Relaxed surfaces of Sc8C3N (R-3m)

Miller indices refer to the conventional cell with roughly a = 6.6 Å, c = 16.4 Å. A slab's termination, or an adsorbate's site, needn't be the most stable one. Unless it was free, the lattice is the bulk crystal's, which may come from another functional.

A (0001) slab with N added as an adsorbate (C6N3Sc16), relaxed in RPBE with the first 12 atoms held:
25
Lattice="6.6661 0 0 -3.333 5.773 0 0 0 22.9253" pbc="T T F"
Sc 0 0 6.244
Sc -1.643 2.9 6.295
Sc 1.643 2.9 6.295
Sc 0 5.745 6.295
C 1.666 0.962 7.399
C 5 0.962 7.399
C 3.333 3.85 7.399
N 0 3.849 7.454
Sc 0 1.927 8.723
Sc 3.333 1.924 8.724
Sc -1.664 4.81 8.723
Sc 1.664 4.81 8.723
Sc 0 3.849 11.694
Sc 1.714 0.99 11.753
Sc 4.952 0.99 11.753
Sc 3.333 3.794 11.753
C 0 1.879 12.939
N 3.333 1.924 12.897
C -1.705 4.833 12.939
C 1.705 4.833 12.939
Sc 0 0 14.103
Sc -1.55 2.954 14.257
Sc 1.55 2.954 14.257
Sc 0 5.638 14.257
N 0 3.849 15.208

A (0001) slab with O added as an adsorbate (C6N2OSc16), relaxed in RPBE with the first 12 atoms held:
25
Lattice="6.6661 0 0 -3.333 5.773 0 0 0 22.9253" pbc="T T F"
Sc 0 0 6.246
Sc -1.642 2.9 6.296
Sc 1.642 2.9 6.296
Sc 0 5.745 6.296
C 1.666 0.962 7.401
C 5 0.962 7.401
C 3.333 3.85 7.401
N 0 3.849 7.457
Sc 0 1.926 8.723
Sc 3.333 1.924 8.724
Sc -1.665 4.81 8.723
Sc 1.665 4.81 8.723
Sc 0 3.837 11.653
Sc 1.715 0.977 11.759
Sc 4.951 0.977 11.759
Sc 3.333 3.781 11.757
N 3.333 1.912 12.929
C 0 1.889 12.962
C -1.686 4.809 12.961
C 1.686 4.809 12.961
Sc 3.333 5.76 14.109
Sc -1.561 2.934 14.247
Sc 1.561 2.934 14.247
Sc 0 5.637 14.249
O 0 3.834 15.228
